Relaxed crystal structures

CaPd3Tl2 (P6mm), relaxed in r2SCAN:
{"group": "P6mm", "cell": {"a": 5.722, "c": 4.536}, "sites": [["Ca", "1a", 0, 0, 0], ["Pd", "3c", 0.5, 0, 0.1969], ["Tl", "2b", "1/3", "2/3", 0.6915]]}

LaPd3Ga2 (P6mm), relaxed in r2SCAN:
{"group": "P6mm", "cell": {"a": 5.616, "c": 4.039}, "sites": [["La", "1a", 0, 0, 0], ["Pd", "3c", 0.5, 0, 0.3792], ["Ga", "2b", "1/3", "2/3", 0.8696]]}

SrPd3Tl2 (P6mm), relaxed in r2SCAN:
{"group": "P6mm", "cell": {"a": 5.83, "c": 4.492}, "sites": [["Sr", "1a", 0, 0, 0], ["Pd", "3c", 0.5, 0, 0.2681], ["Tl", "2b", "1/3", "2/3", 0.7604]]}

KPd3Pb2 (P6mm), relaxed in PBEsol:
{"group": "P6mm", "cell": {"a": 5.984, "c": 4.312}, "sites": [["K", "1a", 0, 0, 0], ["Pd", "3c", 0.5, 0, 0.3956], ["Pb", "2b", "1/3", "2/3", 0.8926]]}

SrPd3In2 (P6mm), relaxed in r2SCAN:
{"group": "P6mm", "cell": {"a": 5.815, "c": 4.353}, "sites": [["Sr", "1a", 0, 0, 0], ["Pd", "3c", 0.5, 0, 0.2726], ["In", "2b", "1/3", "2/3", 0.7654]]}

SrPd3Ga2 (P6/mmm), relaxed in PBEsol:
{"group": "P6/mmm", "cell": {"a": 5.641, "c": 3.93}, "sites": [["Sr", "1a", 0, 0, 0], ["Pd", "3g", 0.5, 0, 0.5], ["Ga", "2c", "1/3", "2/3", 0]]}

RaPd3Ga2 (P6/mmm), relaxed in r2SCAN:
{"group": "P6/mmm", "cell": {"a": 5.898, "c": 3.937}, "sites": [["Ra", "1a", 0, 0, 0], ["Pd", "3g", 0.5, 0, 0.5], ["Ga", "2c", "1/3", "2/3", 0]]}

BaPd3In2 (P6mm), relaxed in r2SCAN:
{"group": "P6mm", "cell": {"a": 5.927, "c": 4.346}, "sites": [["Ba", "1a", 0, 0, 0], ["Pd", "3c", 0.5, 0, 0.2855], ["In", "2b", "1/3", "2/3", 0.7754]]}

KPd3In2 (P6/mmm), relaxed in PBEsol:
{"group": "P6/mmm", "cell": {"a": 5.848, "c": 4.211}, "sites": [["K", "1a", 0, 0, 0], ["Pd", "3g", 0.5, 0, 0.5], ["In", "2c", "1/3", "2/3", 0]]}

MgPd3In2 (P6/mmm), relaxed in PBEsol:
{"group": "P6/mmm", "cell": {"a": 5.546, "c": 4.417}, "sites": [["Mg", "1a", 0, 0, 0], ["Pd", "3f", 0.5, 0, 0], ["In", "2d", "1/3", "2/3", 0.5]]}

CaPd3In2 (P6mm), relaxed in r2SCAN:
{"group": "P6mm", "cell": {"a": 5.702, "c": 4.39}, "sites": [["Ca", "1a", 0, 0, 0], ["Pd", "3c", 0.5, 0, 0.211], ["In", "2b", "1/3", "2/3", 0.7064]]}
